Relaxed structures from a DFT study of AlBr2 adsorbed on Mo(111)

They can include metastable forms and reference structures, such as a clean host or a free molecule. Learned potentials proposed many of the starting structures, and made any amorphous part.

A slab (AlBr2Mo84), relaxed in rev-vdW-DF2 with the first 42 atoms held:
87
Lattice="11.7814 0 0 -5.8907 10.203 0 0 0 25" pbc="T T F"
Mo 9.257 0.486 6
Mo 1.683 1.943 6
Mo 5.891 3.401 6
Mo -1.683 4.859 6
Mo 2.525 6.316 6
Mo 6.732 7.774 6
Mo -0.841 9.231 6
Mo 6.732 0.972 6.909
Mo -0.841 2.429 6.909
Mo 3.366 3.887 6.909
Mo 7.574 5.344 6.909
Mo 0 6.802 6.909
Mo 4.208 8.26 6.909
Mo -3.366 9.717 6.909
Mo 0 0 7.818
Mo 4.208 1.458 7.818
Mo 8.415 2.915 7.818
Mo 0.842 4.373 7.818
Mo 5.049 5.83 7.818
Mo -2.525 7.288 7.818
Mo 1.683 8.745 7.818
Mo 9.257 0.486 8.727
Mo 1.683 1.943 8.727
Mo 5.891 3.401 8.727
Mo -1.683 4.859 8.727
Mo 2.525 6.316 8.727
Mo 6.732 7.774 8.727
Mo -0.841 9.231 8.727
Mo 6.732 0.972 9.636
Mo -0.841 2.429 9.636
Mo 3.366 3.887 9.636
Mo 7.574 5.344 9.636
Mo 0 6.802 9.636
Mo 4.208 8.26 9.636
Mo -3.366 9.717 9.636
Mo 0 0 10.545
Mo 4.208 1.458 10.545
Mo 8.415 2.915 10.545
Mo 0.842 4.373 10.545
Mo 5.049 5.83 10.545
Mo -2.525 7.288 10.545
Mo 1.683 8.745 10.545
Mo 9.258 0.485 11.46
Mo 1.686 1.942 11.469
Mo 5.885 3.406 11.467
Mo -1.677 4.862 11.467
Mo 2.528 6.309 11.467
Mo 6.733 7.772 11.468
Mo -0.846 9.234 11.465
Mo 6.725 0.971 12.396
Mo -0.839 2.43 12.396
Mo 3.361 3.885 12.403
Mo 7.57 5.339 12.392
Mo 0.001 6.795 12.391
Mo 4.204 8.247 12.397
Mo -3.367 9.714 12.402
Mo 8.404 2.922 13.248
Mo 1.669 8.738 13.244
Mo 4.222 1.459 13.293
Mo 0.828 4.361 13.299
Mo 5.042 5.844 13.299
Mo -2.526 7.279 13.289
Mo 5.889 10.2 13.28
Mo 9.228 0.485 14.181
Mo 1.695 1.928 14.29
Mo 5.896 3.413 14.274
Mo -1.704 4.827 14.278
Mo 2.507 6.333 14.28
Mo 6.733 7.782 14.292
Mo -0.829 9.225 14.268
Mo 6.754 0.965 15.046
Mo 3.362 3.89 15.019
Mo 7.57 5.336 15.022
Mo -0.002 6.798 15.016
Mo -3.327 9.706 15.018
Mo -0.868 2.402 15.051
Mo 4.177 8.284 15.055
Mo 4.218 1.462 15.742
Mo 0.84 4.358 15.745
Mo 5.041 5.836 15.748
Mo -2.523 7.272 15.736
Mo -5.883 10.198 15.747
Mo 8.354 2.977 15.848
Mo 1.603 8.691 15.86
Al 9.324 0.454 16.839
Br 8.736 2.434 18.365
Br 2.112 9.055 18.38

A slab (AlBr2Mo84), relaxed in rev-vdW-DF2 with the first 42 atoms held:
87
Lattice="11.7814 0 0 -5.8907 10.203 0 0 0 25" pbc="T T F"
Mo 9.257 0.486 6
Mo 1.683 1.943 6
Mo 5.891 3.401 6
Mo -1.683 4.859 6
Mo 2.525 6.316 6
Mo 6.732 7.774 6
Mo -0.841 9.231 6
Mo 6.732 0.972 6.909
Mo -0.841 2.429 6.909
Mo 3.366 3.887 6.909
Mo 7.574 5.344 6.909
Mo 0 6.802 6.909
Mo 4.208 8.26 6.909
Mo -3.366 9.717 6.909
Mo 0 0 7.818
Mo 4.208 1.458 7.818
Mo 8.415 2.915 7.818
Mo 0.842 4.373 7.818
Mo 5.049 5.83 7.818
Mo -2.525 7.288 7.818
Mo 1.683 8.745 7.818
Mo 9.257 0.486 8.727
Mo 1.683 1.943 8.727
Mo 5.891 3.401 8.727
Mo -1.683 4.859 8.727
Mo 2.525 6.316 8.727
Mo 6.732 7.774 8.727
Mo -0.841 9.231 8.727
Mo 6.732 0.972 9.636
Mo -0.841 2.429 9.636
Mo 3.366 3.887 9.636
Mo 7.574 5.344 9.636
Mo 0 6.802 9.636
Mo 4.208 8.26 9.636
Mo -3.366 9.717 9.636
Mo 0 0 10.545
Mo 4.208 1.458 10.545
Mo 8.415 2.915 10.545
Mo 0.842 4.373 10.545
Mo 5.049 5.83 10.545
Mo -2.525 7.288 10.545
Mo 1.683 8.745 10.545
Mo 9.261 0.487 11.473
Mo 1.683 1.948 11.474
Mo 5.889 3.399 11.466
Mo -1.677 4.849 11.465
Mo 2.523 6.318 11.468
Mo 6.726 7.78 11.461
Mo -0.842 9.235 11.457
Mo 6.737 0.964 12.379
Mo -0.847 2.425 12.407
Mo 3.359 3.878 12.395
Mo 7.579 5.338 12.369
Mo 0.001 6.786 12.385
Mo 4.205 8.263 12.402
Mo -3.377 9.717 12.393
Mo -2.547 7.271 13.245
Mo 0.022 0.01 13.31
Mo 4.209 1.456 13.311
Mo 8.401 2.897 13.298
Mo 0.836 4.381 13.302
Mo 5.051 5.838 13.288
Mo 1.679 8.752 13.297
Mo -0.87 9.208 14.13
Mo 5.884 3.401 14.194
Mo 6.744 7.78 14.249
Mo 9.257 0.489 14.289
Mo 1.7 1.952 14.295
Mo -1.692 4.86 14.258
Mo 2.528 6.317 14.279
Mo -0.857 2.442 15.034
Mo 3.374 3.913 15.02
Mo 7.573 5.337 14.999
Mo -0.038 6.821 15.05
Mo 4.244 8.265 15.022
Mo 6.73 0.931 15.105
Mo -3.324 9.7 15.072
Mo 5.047 5.833 15.74
Mo 0.014 0.013 15.759
Mo 4.209 1.488 15.808
Mo 8.38 2.958 15.796
Mo 0.832 4.377 15.752
Mo 1.681 8.69 15.768
Mo -2.613 7.188 15.868
Al -0.861 9.138 16.755
Br 6.546 2.127 17.562
Br -2.218 7.699 18.406
